Relaxed crystal structures

LiCuFe2S4 (I-4), relaxed in r2SCAN:
{"group": "I-4", "cell": {"a": 5.366, "c": 10.392}, "sites": [["Cu", "2a", 0, 0, 0], ["Li", "2c", 0, 0.5, 0.25], ["Fe", "2b", 0, 0, 0.5], ["Fe", "2d", 0, 0.5, 0.75], ["S", "8g", 0.2666, 0.2401, 0.1205]]}

NaCuFe2S4 (I-4), relaxed in r2SCAN:
{"group": "I-4", "cell": {"a": 5.576, "c": 10.326}, "sites": [["Cu", "2a", 0, 0, 0], ["Na", "2c", 0, 0.5, 0.25], ["Fe", "2b", 0, 0, 0.5], ["Fe", "2d", 0, 0.5, 0.75], ["S", "8g", 0.2864, 0.2232, 0.111]]}

Cu2Fe4S7 (C2), relaxed in r2SCAN:
{"group": "C2", "cell": {"a": 11.653, "b": 5.238, "c": 8.25, "beta": 97.75}, "sites": [["Fe", "4c", 0.1414, 0, 0.4222], ["Fe", "4c", 0.2141, 0.5173, 0.1356], ["Cu", "4c", 0.0708, 0.4931, 0.7195], ["S", "2b", 0, 0.2432, 0.5], ["S", "4c", 0.0736, 0.7483, 0.2188], ["S", "4c", 0.1436, 0.254, 0.9364], ["S", "4c", 0.2142, 0.7523, 0.644]]}

NaCuMnS2 (P21/m), relaxed in r2SCAN:
{"group": "P2_1/m", "cell": {"a": 6.782, "b": 3.912, "c": 6.85, "beta": 89.06}, "sites": [["Na", "2e", 0.2661, 0.25, 0.0035], ["Mn", "2e", 0.9027, 0.25, 0.3763], ["Cu", "2e", 0.5644, 0.25, 0.6152], ["S", "2e", 0.9093, 0.25, 0.7261], ["S", "2e", 0.5797, 0.25, 0.2614]]}

LiCuFe2S4 (Pc), relaxed in r2SCAN:
{"group": "Pn", "cell": {"a": 6.195, "b": 6.46, "c": 7.537, "beta": 89.93}, "sites": [["Li", "2a", 0, 0.8361, 0.625], ["Cu", "2a", 0.0021, 0.3345, 0.8773], ["Fe", "2a", 0.0008, 0.8244, 0.1254], ["Fe", "2a", -0.0005, 0.3307, 0.3743], ["S", "2a", 0.3956, 0.8426, 0.6273], ["S", "2a", 0.3698, 0.3448, 0.8628], ["S", "2a", 0.3637, 0.8102, 0.1238], ["S", "2a", 0.3614, 0.3372, 0.3878]]}

NaCuFe2S4 (Pc), relaxed in r2SCAN:
{"group": "Pn", "cell": {"a": 6.307, "b": 6.576, "c": 7.811, "beta": 89.73}, "sites": [["Na", "2a", 0, 0.8346, 0.625], ["Cu", "2a", -0.0006, 0.3311, 0.879], ["Fe", "2a", 0.0032, 0.8134, 0.1248], ["Fe", "2a", -0.0006, 0.3328, 0.3733], ["S", "2a", 0.4324, 0.8498, 0.6294], ["S", "2a", 0.3586, 0.3561, 0.8441], ["S", "2a", 0.3576, 0.7765, 0.1222], ["S", "2a", 0.3506, 0.3513, 0.4065]]}

KCuFe2S4 (Pc), relaxed in r2SCAN:
{"group": "Pn", "cell": {"a": 6.439, "b": 6.529, "c": 8.174, "beta": 89.67}, "sites": [["K", "2a", -0.005, 0.815, 0.625], ["Cu", "2a", -0.0158, 0.3273, 0.8757], ["Fe", "2a", -0.0074, 0.8004, 0.1215], ["Fe", "2a", -0.0156, 0.3328, 0.3711], ["S", "2a", 0.4613, 0.8542, 0.6291], ["S", "2a", 0.3309, 0.3664, 0.8227], ["S", "2a", 0.338, 0.7438, 0.1174], ["S", "2a", 0.3207, 0.3668, 0.4247]]}

NaCuFe2S4 (Pmn21), relaxed in r2SCAN:
{"group": "Pmn2_1", "cell": {"a": 7.594, "b": 6.741, "c": 6.318}, "sites": [["Na", "2a", 0, 0.8318, 0], ["Cu", "2a", 0, 0.1842, 0.5023], ["Fe", "4b", 0.2528, 0.3345, -0.0031], ["S", "4b", 0.22, 0.3658, 0.3466], ["S", "2a", 0, 0.8496, 0.4315], ["S", "2a", 0, 0.211, 0.8624]]}

NaCuFe2S4 (P21/m), relaxed in r2SCAN:
{"group": "P2_1/m", "cell": {"a": 6.48, "b": 7.455, "c": 6.885, "beta": 93.12}, "sites": [["Na", "2a", 0, 0, 0], ["Cu", "2e", 0.8518, 0.25, 0.5972], ["Fe", "4f", 0.3414, 0.0047, 0.6266], ["S", "4f", 0.3209, 0, 0.2999], ["S", "2e", 0.8031, 0.25, 0.2624], ["S", "2e", 0.1791, 0.25, 0.7401]]}

NaCuFe2S4 (P1), relaxed in r2SCAN:
{"group": "P1", "cell": {"a": 5.394, "b": 5.291, "c": 6.409, "alpha": 78.63, "beta": 101.51, "gamma": 89.66}, "sites": [["Na", "1a", 0.353, 0.647, 0.412], ["Cu", "1a", -0.0139, 0.5186, -0.0408], ["Fe", "1a", -0.0093, 0.0201, -0.0419], ["Fe", "1a", 0.4929, 0.0224, -0.0407], ["S", "1a", 0.2893, 0.2042, 0.1694], ["S", "1a", 0.7936, 0.7332, 0.169], ["S", "1a", 0.1945, 0.8278, 0.7581], ["S", "1a", 0.6932, 0.3061, 0.7524]]}

KCuFe2S4 (P2), relaxed in r2SCAN:
{"group": "P2", "cell": {"a": 5.307, "b": 5.391, "c": 7.126, "beta": 110.69}, "sites": [["K", "1a", 0, 0, 0], ["Cu", "1b", 0, 0.7468, 0.5], ["Fe", "1d", 0.5, 0.2531, 0.5], ["Fe", "1d", 0.5, 0.7511, 0.5], ["S", "2e", 0.1722, 0.5027, 0.3087], ["S", "2e", 0.3529, 0.0013, 0.6901]]}
